Relaxed structures from a DFT study of an O vacancy near the interface of Hf0.5Zr0.5O2/SiO2 on Si(001)

They can include metastable forms and reference structures, such as a clean host or a free molecule. Learned potentials proposed many of the starting structures, and made any amorphous part.

A periodic cell (H4Hf17O129Si122Zr16), relaxed in r2SCAN:
288
Lattice="10.8885 0 0 0 10.8885 0 1.0861 -0.355 38.0228" pbc="T T T"
O 2.837 2.774 0.159
O 8.289 8.167 0.16
Si 9.404 9.343 0.186
Si 4.007 3.907 0.291
Si 1.577 1.776 0.442
Si 1.93 7.129 0.366
Si 4.065 9.431 0.4
Si 7.17 7.039 0.485
Si 9.173 3.651 0.646
Si 7.489 1.904 0.669
Si 0.197 8.252 1.52
Si 2.812 0.099 1.621
Si 8.466 0.077 1.712
Si 5.634 2.869 1.705
Si 2.981 5.531 1.69
Si 5.599 8.253 1.733
Si 8.276 5.458 1.799
Si 0.092 2.82 1.873
Si 4.246 1.431 2.992
Si 9.752 6.879 2.984
Si 1.498 9.598 3.002
Si 7.011 9.625 3.04
Si 1.546 4.221 3.074
Si 4.306 6.856 3.113
Si 9.77 1.343 3.2
Si 6.902 4.187 3.184
Si 5.61 0.079 4.386
Si 2.904 2.795 4.386
Si 8.326 2.761 4.439
Si 0.187 5.557 4.426
Si 2.881 8.241 4.378
Si 8.376 8.227 4.375
Si 0.238 0.007 4.509
Si 5.609 5.539 4.546
Si 1.586 1.43 5.801
Si 6.962 1.415 5.784
Si 4.23 4.133 5.809
Si 9.714 4.148 5.769
Si 1.544 6.897 5.781
Si 7.031 6.897 5.813
Si 4.26 9.591 5.76
Si 9.713 9.552 5.802
Si 8.34 0.048 7.12
Si 5.616 2.777 7.143
Si 11.078 2.784 7.137
Si 2.884 5.521 7.138
Si 5.635 8.245 7.146
Si 2.931 0.066 7.163
Si 8.368 5.498 7.162
Si 11.071 8.207 7.167
Si 4.297 1.421 8.529
Si 9.696 1.409 8.482
Si 6.98 4.127 8.503
Si 1.541 4.162 8.499
Si 9.724 6.85 8.54
Si 4.273 6.853 8.497
Si 1.551 9.572 8.504
Si 7.008 9.594 8.511
Si 11.035 0.021 9.834
Si 2.935 2.825 9.84
Si 5.676 0.066 9.878
Si 8.326 2.749 9.86
Si 5.629 5.487 9.868
Si 11.076 5.484 9.892
Si 2.93 8.22 9.864
Si 8.347 8.216 9.882
Si 1.544 1.419 11.076
Si 9.664 4.122 11.206
Si 6.975 6.849 11.234
Si 1.565 6.857 11.226
Si 4.341 9.567 11.205
Si 7.01 1.396 11.298
Si 4.3 4.139 11.279
Si 9.686 9.573 11.274
Si 2.953 0.12 12.399
Si 11.039 2.687 12.439
Si 2.945 5.544 12.61
Si 8.323 5.492 12.594
Si 5.668 8.21 12.645
Si 11.088 8.206 12.588
Si 8.309 -0.008 12.708
Si 5.66 2.762 12.67
Si 1.51 4.068 13.715
Si 1.66 9.637 13.739
Si 4.263 1.335 13.936
Si 9.772 1.349 13.937
Si 7.003 4.14 14.049
Si 9.72 6.845 13.953
Si 4.246 6.931 14.055
Si 6.989 9.509 14.176
Si 2.608 2.542 15.066
Si 10.925 5.205 15.089
Si 0.549 0.204 15.166
Si 8.716 2.98 15.216
Si 3.265 8.783 15.209
Si 5.838 5.778 15.335
Si 5.072 10.423 15.252
Si 8.229 7.87 15.491
O 1.551 1.416 15.614
O 9.831 4.104 15.686
O 7.039 6.794 15.769
H 0.836 5.833 16.163
O 3.054 3.375 16.385
O 8.174 2.19 16.538
O 11.183 10.243 16.547
H 5.337 -0.029 16.652
O 5.119 5.409 16.745
O 2.458 8.622 16.653
O 8.89 8.105 16.98
Si 1.269 9.348 17.515
Si 2.589 3.396 17.939
O 6.476 3.54 17.914
Si 7.865 2.711 18.047
O 10.022 5.914 17.982
O 1.066 3.989 18.052
Si 5.317 4.643 18.15
Si 9.778 7.501 18.217
O 11.216 8.243 18.218
O 2.67 1.891 18.494
O 9.235 3.474 18.505
O 3.825 4.202 18.641
Si 10.506 4.502 18.645
O 1.984 10.251 18.641
O 7.476 1.503 19.017
O 5.944 5.57 19.317
Si 2.093 0.752 19.468
O 9.026 7.725 19.658
O 0.601 1.255 19.876
O 6.701 10.056 19.995
O 10.762 4.753 20.208
Si 7.575 0.519 20.292
O 9.177 0.213 20.43
O 3.009 0.563 20.776
Si 6.421 5.174 20.823
O 7.871 4.516 21.046
Si 10.437 0.989 21.052
Si 9.242 7.969 21.259
Hf 6.048 8.765 21.326
O 5.35 4.116 21.463
O 6.421 6.634 21.538
O 10.432 8.921 21.597
O 7.152 1.167 21.698
O 3.316 5.707 21.692
Zr 9.757 4.429 21.831
O 10.074 2.368 21.89
O 4.196 8.189 21.894
O 2.898 3.107 22.122
O 9.377 6.562 22.108
O 7.908 8.558 22.073
Si 3.949 4.313 22.213
O 1.613 7.648 22.185
O 11.125 0.25 22.325
Si 3.082 7.133 22.402
O 5.5 10.196 22.62
Hf 3.188 1.015 22.685
O 11.34 4.756 23.146
Zr 0.767 9.197 23.149
O 2.668 9.97 23.288
Zr 7.627 6.604 23.396
O 4.899 1.813 23.547
Hf 6.657 0.776 23.599
O 1.684 1.77 23.741
O 3.908 4.498 23.88
O 6.51 4.963 23.908
Hf 10.504 1.5 23.959
O 8.494 1.905 24.05
O 8.905 4.81 23.952
O 3.394 7.118 24.062
O 5.919 7.553 24.104
Hf 1.887 3.786 24.183
Zr 4.496 9.153 24.185
O 11.516 7.807 24.729
Zr 10.463 5.978 24.764
O 10.758 10.596 24.78
O 8.775 7.398 24.85
O 6.369 10.069 24.955
Zr 7.559 3.551 25.092
Hf 5.071 5.878 25.055
O 3.891 0.169 25.224
O 11.049 2.998 25.273
O 6.585 1.687 25.505
O 1.419 5.417 25.459
Zr 4.556 2.198 25.711
O 2.717 2.994 25.922
O 5.62 3.997 26.041
Hf 2.172 7.242 26.061
O 3.752 8.594 26.051
O 6.72 6.307 26.43
O 3.751 5.919 26.55
O 8.732 9.668 26.596
O 9.854 5.931 26.669
Hf 10.616 10.381 26.824
Hf 8.41 7.575 26.896
Zr 6.744 10.504 26.904
O 8.026 3.725 27.002
O 1.395 9.064 27.001
Zr 3.275 10.34 27.033
O 1.625 0.713 27.064
O 10.025 1.401 27.108
Hf 1.014 2.611 27.18
O 4.727 1.132 27.445
Zr 6.553 4.969 27.994
O 6.936 8.683 27.992
O 1.866 6.745 28.083
O 10.067 7.833 28.142
O 7.317 1.105 28.203
O 10.452 3.833 28.265
Hf 8.915 2.433 28.42
O 2.299 3.653 28.395
Zr 3.403 5.389 28.552
O 4.949 3.811 28.659
O 8.127 6.086 28.698
Hf 10.06 5.763 28.798
O 5.123 6.542 28.854
O 10.693 10.253 28.924
Zr 0.919 8.44 29.026
Hf 5.304 8.584 29.07
O 3.139 9.417 29.08
Zr 5.643 1.878 29.235
O 0.905 1.819 29.489
O 7.339 3.379 29.497
O 5.5 -0.269 29.826
O 3.737 1.486 29.989
O 11.158 6.851 30.217
O 9.25 1.763 30.337
Hf 2.351 2.91 30.288
O 2.815 5.063 30.461
Zr 10.909 0.428 30.642
Hf 3.709 10.411 30.735
O 9.6 4.544 30.847
O 0.984 9.305 30.948
O 4.693 8.601 31.16
O 5.879 2.433 31.36
Zr 7.955 3.106 31.469
O 1.987 0.812 31.713
O 1.081 3.566 31.828
O 3.54 3.334 32.145
Si 10.615 4.414 32.076
O 7.089 4.829 32.149
Hf 11.268 7.753 32.091
O 9.242 7.574 32.156
O 2.442 7.188 32.303
O 10.019 0.15 32.449
Zr 2.551 5.115 32.543
Si 4.852 2.54 32.6
O 7.803 1.532 32.737
O 11.291 5.737 32.712
O 3.167 9.806 32.887
O 4.258 1.068 33.008
O 4.754 5.941 33.016
Hf 4.079 7.954 33.018
Si 2.719 0.455 33.127
O 6.731 7.42 33.125
O 7.854 9.666 33.074
Si 8.617 0.234 33.21
O 9.772 3.576 33.235
Si 6.375 5.775 33.196
Si 8.205 8.12 33.203
O 11.012 8.812 33.846
O 5.426 3.306 33.933
O 1.89 0.824 34.432
O 2.414 5.223 34.53
O 7.114 5.508 34.65
O 8.594 0.306 34.845
Si 10.003 3.54 34.88
O 8.937 7.556 34.854
O 3.33 7.664 34.899
O 11.505 2.945 35.239
Si 10.667 8.242 35.273
O 3.491 2.551 35.445
O 9.707 5.079 35.357
Si 5.118 2.819 35.468
O 8.735 2.773 35.514
Si 8.386 6.008 35.49
Si 2.336 6.519 35.483
O 6.237 1.616 35.619
Si 1.95 1.993 35.559
O 11.655 7.035 35.631
Si 7.865 1.415 35.751
O 10.609 9.242 36.556
O 5.43 3.842 36.708
O 1.851 1.293 37.021
O 2.65 6.018 36.999
O 7.867 6.16 36.997
H 5.799 9.652 37.213
O 8.113 0.925 37.254
H 10.724 3.706 37.329
O 4.078 7.933 37.937

A periodic cell (H4Hf17O129Si122Zr16, charge +2), relaxed in r2SCAN:
288
Lattice="10.8885 0 0 0 10.8885 0 1.0861 -0.355 38.0228" pbc="T T T"
O 2.84 2.72 0.166
Si 4.022 3.841 0.244
O 8.322 8.09 0.229
Si 9.453 9.254 0.21
Si 2.025 7.046 0.306
Si 1.584 1.703 0.363
Si 4.134 9.391 0.384
Si 7.51 1.773 0.489
Si 9.194 3.56 0.543
Si 7.213 6.931 0.471
Si 0.256 8.138 1.514
Si 2.842 0.042 1.599
Si 5.684 2.764 1.624
Si 8.481 0.012 1.69
Si 3.025 5.457 1.698
Si 5.645 8.177 1.726
Si 0.098 2.744 1.824
Si 8.335 5.351 1.786
Si 4.283 1.37 2.948
Si 1.563 4.141 3.03
Si 9.804 6.781 2.962
Si 1.539 9.52 2.969
Si 7.045 9.557 3.018
Si 6.936 4.082 3.133
Si 4.344 6.793 3.1
Si 9.782 1.282 3.167
Si 5.643 0.019 4.374
Si 2.939 2.731 4.366
Si 8.357 2.694 4.441
Si 0.225 5.474 4.43
Si 2.92 8.182 4.382
Si 8.42 8.153 4.358
Si 5.652 5.453 4.517
Si 0.264 10.825 4.478
Si 4.297 9.537 5.748
Si 6.991 1.349 5.776
Si 1.613 1.363 5.77
Si 4.263 4.072 5.789
Si 9.744 4.083 5.764
Si 1.579 6.83 5.769
Si 7.066 6.824 5.783
Si 9.748 9.486 5.782
Si 8.376 -0.016 7.123
Si 0.228 2.721 7.138
Si 5.648 2.722 7.146
Si 2.924 5.462 7.143
Si 5.676 8.183 7.139
Si 2.963 0.013 7.162
Si 8.402 5.443 7.167
Si 0.217 8.15 7.168
Si 4.323 1.374 8.526
Si 9.729 1.354 8.477
Si 1.575 4.106 8.498
Si 7.013 4.077 8.5
Si 4.31 6.804 8.491
Si 9.753 6.802 8.539
Si 1.584 9.523 8.496
Si 7.039 9.536 8.509
Si 11.072 -0.025 9.848
Si 5.706 0.022 9.889
Si 8.364 2.702 9.874
Si 2.967 2.778 9.865
Si 5.663 5.443 9.882
Si 11.111 5.44 9.905
Si 2.967 8.178 9.872
Si 8.381 8.169 9.903
Si 1.575 1.371 11.096
Si 9.7 4.081 11.215
Si 1.602 6.821 11.229
Si 7.002 6.809 11.245
Si 4.368 9.53 11.212
Si 7.041 1.357 11.304
Si 4.334 4.104 11.293
Si 9.722 9.535 11.282
Si 2.979 0.079 12.448
Si 11.08 2.653 12.481
Si 8.352 5.449 12.623
Si 2.982 5.522 12.636
Si 11.128 8.171 12.611
Si 8.348 -0.039 12.727
Si 5.698 2.732 12.695
Si 5.697 8.184 12.666
Si 1.55 4.051 13.74
Si 1.682 9.598 13.787
Si 4.3 1.313 13.959
Si 9.8 1.319 13.963
Si 9.753 6.81 13.954
Si 7.027 4.114 14.081
Si 4.262 6.935 14.076
Si 7.022 9.485 14.18
Si 2.651 2.535 15.117
Si 10.964 5.189 15.123
Si 0.578 0.185 15.229
Si 8.748 2.954 15.269
Si 3.299 8.793 15.29
Si 5.128 10.418 15.285
Si 5.859 5.782 15.37
Si 8.276 7.852 15.503
O 1.585 1.405 15.613
O 9.87 4.082 15.694
O 7.089 6.771 15.772
H 0.875 5.826 16.189
O 3.086 3.335 16.448
O 8.222 2.178 16.595
O 11.243 10.269 16.627
H 5.421 -0.031 16.677
O 2.53 8.695 16.749
O 5.093 5.476 16.761
O 8.958 8.125 16.96
Si 1.325 9.396 17.629
O 6.524 3.645 17.817
Si 2.617 3.399 18.011
O 10.06 5.944 17.985
Si 7.873 2.778 18.077
O 1.094 4.007 18.08
Si 5.34 4.696 18.163
Si 9.818 7.531 18.232
O 11.263 8.26 18.261
O 9.253 3.522 18.534
O 2.694 1.917 18.617
O 3.861 4.228 18.666
Si 10.537 4.539 18.678
O 2 10.297 18.777
O 7.382 1.642 19.081
O 5.983 5.61 19.32
Si 2.1 0.804 19.626
O 9.018 7.791 19.632
O 0.593 1.318 19.957
O 6.644 10.179 20.043
O 10.791 4.821 20.231
Si 7.516 0.644 20.347
O 9.123 0.365 20.437
Si 6.417 5.285 20.856
O 2.966 0.652 20.968
Si 10.384 1.103 21.104
O 7.875 4.653 21.122
Si 9.241 8.091 21.226
Hf 6.012 8.904 21.393
O 5.323 4.245 21.486
O 6.395 6.778 21.509
O 10.445 9.042 21.512
O 3.293 5.834 21.697
O 7.103 1.271 21.761
O 10.051 2.499 21.935
Zr 9.788 4.566 21.872
O 4.154 8.323 21.935
O 9.384 6.697 22.093
O 7.911 8.685 22.057
O 2.897 3.217 22.239
O 1.57 7.751 22.199
Si 3.929 4.448 22.252
O 10.988 0.341 22.402
Si 3.04 7.253 22.418
O 5.391 10.374 22.667
Hf 3.211 1.132 22.898
O 11.354 4.903 23.215
Zr 0.693 9.285 23.157
Zr 7.64 6.742 23.358
O 2.575 10.046 23.375
Hf 6.57 0.919 23.66
O 4.938 2.05 23.675
O 1.6 1.885 23.785
O 6.51 5.132 23.831
O 3.863 4.709 23.899
Hf 10.445 1.607 24.006
O 8.904 4.934 23.968
O 8.419 2.03 24.068
O 3.358 7.271 24.099
O 5.908 7.711 24.067
Hf 1.897 3.883 24.234
Zr 4.436 9.278 24.201
O 11.489 7.847 24.729
O 10.637 -0.206 24.805
Zr 10.445 6.041 24.87
O 8.762 7.505 24.86
Zr 7.543 3.676 25.024
Hf 5.073 6.026 25.012
O 6.251 10.186 25.003
O 3.743 0.43 25.172
O 10.998 3.171 25.302
O 1.405 5.513 25.601
O 6.589 1.725 25.662
O 5.647 4.125 25.884
Zr 4.598 2.291 26.037
O 2.726 3.073 25.957
Hf 2.171 7.373 26.057
O 3.728 8.802 26.107
O 6.697 6.344 26.405
O 3.813 6.084 26.583
O 8.621 9.77 26.615
O 9.697 6.037 26.752
Hf 10.515 10.507 26.846
Zr 6.776 -0.248 26.905
O 1.469 0.843 26.934
O 8.041 3.801 26.949
Hf 8.3 7.647 26.856
O 1.245 9.153 26.942
Zr 3.014 10.491 26.993
O 9.953 1.546 27.092
Hf 0.918 2.775 27.192
O 4.798 0.699 27.48
Zr 6.452 4.816 27.847
O 6.601 8.775 27.852
O 4.971 3.319 28.098
O 1.915 6.937 28.109
O 7.38 1.156 28.224
O 9.905 7.94 28.208
O 10.392 4.006 28.302
O 2.273 3.732 28.396
Hf 8.913 2.551 28.477
Zr 3.251 5.483 28.523
O 7.827 6.378 28.774
Hf 9.829 5.907 28.916
O 10.605 10.373 28.92
O 5.205 6.089 29.012
O 2.809 9.729 28.976
Zr 11.697 8.539 29.058
Zr 5.686 1.788 29.327
O 0.844 1.899 29.429
O 7.273 3.497 29.452
Hf 6.121 7.818 29.522
O 5.641 -0.221 29.881
O 3.733 1.49 29.947
O 11.105 6.873 30.181
Hf 2.329 2.899 30.293
O 9.22 1.922 30.379
O 2.969 5.009 30.441
Hf 3.85 10.321 30.522
Zr 10.866 0.487 30.683
O 9.478 4.72 30.821
O 4.655 8.373 30.822
O 11.679 9.348 30.972
O 5.784 2.632 31.315
Zr 7.877 3.246 31.494
O 1.917 0.887 31.679
O 1 3.728 31.679
Si 7.559 8.358 31.778
Si 10.53 4.523 32.022
O 9.077 7.854 32.073
O 3.398 3.316 32.226
O 7.093 4.987 32.159
O 2.407 7.211 32.237
Hf 11.048 7.846 32.172
O 7.394 9.919 32.262
O 9.808 0.105 32.365
Zr 2.473 5.183 32.501
Si 4.787 2.611 32.596
O 3.294 9.817 32.615
O 7.701 1.674 32.699
O 11.162 5.824 32.732
Si 8.302 0.192 32.94
O 4.295 1.095 32.947
O 6.465 7.598 32.898
Hf 4.097 7.913 32.932
Si 2.783 0.438 32.989
O 4.717 5.904 33.015
O 9.735 3.565 33.117
Si 6.364 5.949 33.195
O 5.422 3.32 33.928
O 11.124 8.695 33.972
O 2.004 0.677 34.366
O 2.406 5.214 34.481
O 8.139 -0.009 34.574
O 7.167 5.786 34.618
Si 9.975 3.368 34.759
O 3.432 7.639 34.817
O 11.5 2.791 35.101
O 8.794 2.425 35.297
O 9.265 7.394 35.338
O 3.472 2.515 35.419
Si 5.093 2.785 35.432
O 9.63 4.828 35.368
Si 10.738 8.115 35.406
Si 1.961 1.88 35.458
Si 8.488 5.989 35.539
Si 2.462 6.491 35.457
Si 7.774 1.188 35.583
O 6.173 1.565 35.623
O 11.86 7.03 35.828
O 5.416 3.803 36.684
O 10.757 9.22 36.651
O 2.917 5.916 36.93
O 1.864 1.22 36.956
O 8.141 0.736 37.101
O 7.888 5.935 37.064
H 5.872 9.613 37.206
H 10.802 3.657 37.262
O 4.128 7.906 37.958

A periodic cell (H4Hf17O129Si122Zr16, charge +2), relaxed in r2SCAN:
288
Lattice="10.8885 0 0 0 10.8885 0 1.0861 -0.355 38.0228" pbc="T T T"
O 2.839 2.759 0.095
O 8.299 8.158 0.077
Si 9.41 9.34 0.188
Si 4.008 3.891 0.283
Si 1.585 1.766 0.435
Si 1.932 7.115 0.386
Si 4.061 9.411 0.381
Si 7.187 7.041 0.478
Si 9.178 3.642 0.63
Si 7.496 1.896 0.667
Si 0.2 8.247 1.523
Si 2.82 0.087 1.606
Si 8.469 0.069 1.709
Si 5.638 2.86 1.694
Si 2.993 5.516 1.69
Si 5.608 8.249 1.716
Si 8.289 5.457 1.784
Si 0.103 2.818 1.858
Si 4.25 1.422 2.982
Si 9.758 6.872 2.984
Si 1.507 9.596 2.997
Si 7.016 9.617 3.034
Si 1.554 4.212 3.071
Si 4.322 6.849 3.104
Si 9.782 1.34 3.189
Si 6.91 4.184 3.169
Si 5.619 0.076 4.378
Si 2.913 2.788 4.38
Si 8.337 2.76 4.426
Si 0.199 5.554 4.421
Si 2.895 8.237 4.368
Si 8.383 8.224 4.371
Si 0.249 0.007 4.503
Si 5.624 5.535 4.538
Si 1.597 1.427 5.798
Si 6.974 1.415 5.773
Si 4.242 4.13 5.8
Si 9.724 4.146 5.761
Si 1.558 6.896 5.774
Si 7.043 6.894 5.81
Si 4.271 9.588 5.753
Si 9.723 9.55 5.795
Si 8.353 0.05 7.111
Si 5.63 2.777 7.135
Si 11.091 2.785 7.13
Si 2.899 5.52 7.129
Si 5.648 8.245 7.139
Si 2.945 0.065 7.158
Si 8.383 5.498 7.157
Si 11.085 8.208 7.159
Si 4.313 1.422 8.522
Si 9.71 1.411 8.474
Si 6.995 4.127 8.496
Si 1.556 4.163 8.491
Si 4.286 6.854 8.49
Si 9.739 6.852 8.533
Si 1.565 9.573 8.498
Si 7.021 9.597 8.503
Si 11.051 0.025 9.826
Si 2.952 2.828 9.832
Si 5.691 0.069 9.873
Si 8.343 2.752 9.853
Si 5.644 5.49 9.859
Si 11.095 5.489 9.886
Si 2.945 8.222 9.857
Si 8.363 8.223 9.874
Si 1.562 1.421 11.07
Si 9.685 4.126 11.197
Si 1.583 6.862 11.223
Si 6.99 6.857 11.222
Si 4.355 9.571 11.2
Si 7.028 1.399 11.291
Si 4.317 4.144 11.271
Si 9.704 9.579 11.267
Si 2.967 0.123 12.398
Si 11.063 2.694 12.433
Si 2.966 5.55 12.606
Si 8.344 5.504 12.576
Si 5.684 8.216 12.639
Si 11.108 8.216 12.582
Si 8.331 0.001 12.703
Si 5.678 2.768 12.659
Si 1.533 4.073 13.715
Si 1.676 9.643 13.747
Si 4.285 1.341 13.928
Si 9.796 1.359 13.933
Si 9.737 6.853 13.941
Si 7.025 4.155 14.027
Si 4.264 6.939 14.054
Si 7.006 9.519 14.166
Si 2.633 2.544 15.06
Si 10.946 5.218 15.077
Si 0.571 0.219 15.171
Si 8.743 3.008 15.188
Si 3.288 8.793 15.21
Si 5.093 10.431 15.246
Si 5.867 5.788 15.32
Si 8.243 7.88 15.471
O 1.577 1.427 15.633
O 9.855 4.121 15.704
O 7.061 6.801 15.786
H 0.849 5.848 16.158
O 3.093 3.361 16.396
O 8.184 2.23 16.519
H 5.356 -0.021 16.649
O 11.211 10.271 16.573
O 5.16 5.398 16.742
O 2.491 8.643 16.675
O 8.91 8.121 16.974
Si 1.296 9.363 17.517
Si 2.616 3.401 17.935
Si 7.888 2.722 18.023
O 6.484 3.526 17.988
O 10.043 5.929 17.995
O 1.087 3.985 18.059
Si 5.33 4.646 18.143
Si 9.802 7.521 18.191
O 11.236 8.265 18.239
O 2.698 1.912 18.546
O 9.245 3.487 18.534
Si 10.526 4.507 18.614
O 3.837 4.222 18.654
O 2 10.252 18.682
O 7.544 1.478 18.977
O 5.953 5.577 19.33
Si 2.096 0.762 19.476
O 9.043 7.731 19.655
O 0.596 1.266 19.88
O 6.713 10.064 19.997
O 10.782 4.756 20.199
Si 7.582 0.537 20.265
O 9.166 0.216 20.513
O 2.972 0.589 20.833
Si 6.411 5.174 20.824
Si 10.449 1.003 21.059
O 7.872 4.564 21.132
Si 9.251 7.981 21.24
Hf 6.052 8.76 21.284
O 5.346 4.115 21.483
O 6.38 6.635 21.558
O 10.419 8.949 21.619
O 7.102 1.219 21.651
O 3.322 5.727 21.718
Zr 9.795 4.457 21.801
O 10.092 2.383 21.918
O 4.205 8.209 21.988
O 9.41 6.587 22.126
O 7.895 8.543 22.056
O 2.885 3.127 22.188
Si 3.949 4.327 22.228
O 1.601 7.643 22.22
O 11.153 0.273 22.34
Si 3.072 7.142 22.433
O 5.509 10.207 22.593
Hf 3.158 1.022 22.725
O 11.357 4.783 23.184
Zr 0.751 9.207 23.151
Zr 7.635 6.583 23.347
O 2.655 9.96 23.31
Hf 6.633 0.82 23.525
O 4.91 1.86 23.595
O 1.659 1.793 23.785
Hf 10.494 1.524 23.938
O 3.908 4.529 23.901
O 6.524 4.956 23.913
O 8.47 1.92 24.036
O 8.92 4.826 23.984
O 3.386 7.138 24.111
O 5.931 7.546 24.134
Zr 4.515 9.143 24.14
Hf 1.9 3.799 24.203
Zr 10.474 5.991 24.785
O 11.521 7.817 24.766
O 10.702 10.607 24.78
O 8.747 7.397 24.861
O 6.31 10.111 24.924
Zr 7.594 3.567 25.082
Hf 5.086 5.878 25.05
O 3.775 0.258 25.172
O 11.027 3.031 25.29
O 1.424 5.43 25.524
O 6.629 1.645 25.558
Zr 4.589 2.18 25.74
O 2.746 2.973 25.954
O 5.644 3.98 26.029
Hf 2.214 7.267 26.056
O 3.801 8.694 26.095
O 6.697 6.28 26.462
O 3.802 5.965 26.579
O 8.709 9.661 26.593
O 9.78 5.941 26.687
Hf 10.616 10.401 26.811
Zr 6.945 10.622 26.769
Hf 8.34 7.511 26.857
Zr 3.156 10.44 26.944
O 1.542 0.724 26.981
O 8.024 3.718 27.017
O 1.387 9.085 27.006
O 9.976 1.402 27.108
Hf 0.96 2.659 27.168
O 4.79 0.87 27.427
O 6.556 8.872 27.787
Zr 6.53 4.872 27.988
O 1.896 6.774 28.081
O 7.333 1.097 28.228
O 9.978 7.832 28.161
O 10.432 3.856 28.26
O 2.255 3.657 28.388
Hf 8.924 2.446 28.47
Zr 3.357 5.349 28.541
O 4.919 3.691 28.588
O 8.031 6.133 28.702
Hf 9.959 5.763 28.85
O 10.666 10.242 28.911
O 5.124 6.464 28.951
Zr 0.843 8.394 28.996
O 3.41 9.368 28.95
Hf 5.249 8.421 29.231
Zr 5.655 1.798 29.286
O 0.894 1.803 29.44
O 7.329 3.37 29.504
O 3.691 1.428 29.91
O 5.535 -0.274 29.957
O 11.127 6.835 30.197
Hf 2.331 2.892 30.286
O 9.274 1.777 30.356
O 2.835 5.031 30.447
Zr 10.911 0.415 30.635
Hf 3.715 10.416 30.745
O 9.578 4.571 30.811
O 1.101 9.277 30.87
O 4.715 8.551 31.179
O 5.855 2.415 31.342
Zr 7.943 3.095 31.513
O 1.973 0.801 31.691
O 1.053 3.562 31.783
Si 10.596 4.424 32.045
O 3.516 3.294 32.126
O 7.057 4.807 32.129
O 9.269 7.592 32.137
Hf 11.293 7.76 32.1
O 2.46 7.162 32.304
O 9.994 0.071 32.394
Si 4.834 2.512 32.597
Zr 2.548 5.09 32.565
O 7.796 1.482 32.689
O 11.293 5.741 32.673
O 3.153 9.776 32.84
O 4.248 1.012 32.92
O 4.746 5.923 33.036
Si 2.7 0.425 33.117
O 6.745 7.385 33.093
Hf 4.064 7.916 33.104
O 7.837 9.627 33.068
Si 8.604 0.187 33.197
O 9.742 3.578 33.183
Si 6.375 5.752 33.204
Si 8.222 8.087 33.214
O 11.045 8.789 33.837
O 5.42 3.267 33.911
O 1.88 0.785 34.415
O 2.395 5.215 34.522
O 7.124 5.478 34.635
O 8.604 0.293 34.817
O 8.934 7.543 34.821
Si 9.995 3.52 34.855
O 3.294 7.639 34.913
O 11.501 2.917 35.164
O 9.712 5.064 35.306
Si 10.676 8.247 35.282
O 3.485 2.517 35.378
O 8.712 2.757 35.446
Si 1.943 1.968 35.549
Si 5.115 2.785 35.469
Si 8.391 5.985 35.492
Si 2.301 6.486 35.522
O 6.235 1.58 35.579
O 11.629 7.007 35.614
Si 7.864 1.393 35.742
O 10.637 9.258 36.536
O 5.431 3.822 36.679
O 1.846 1.283 37.001
O 2.63 5.989 37.013
O 7.872 6.136 36.984
O 8.132 0.922 37.234
H 5.784 9.623 37.179
H 10.7 3.672 37.291
O 4.075 7.908 37.906
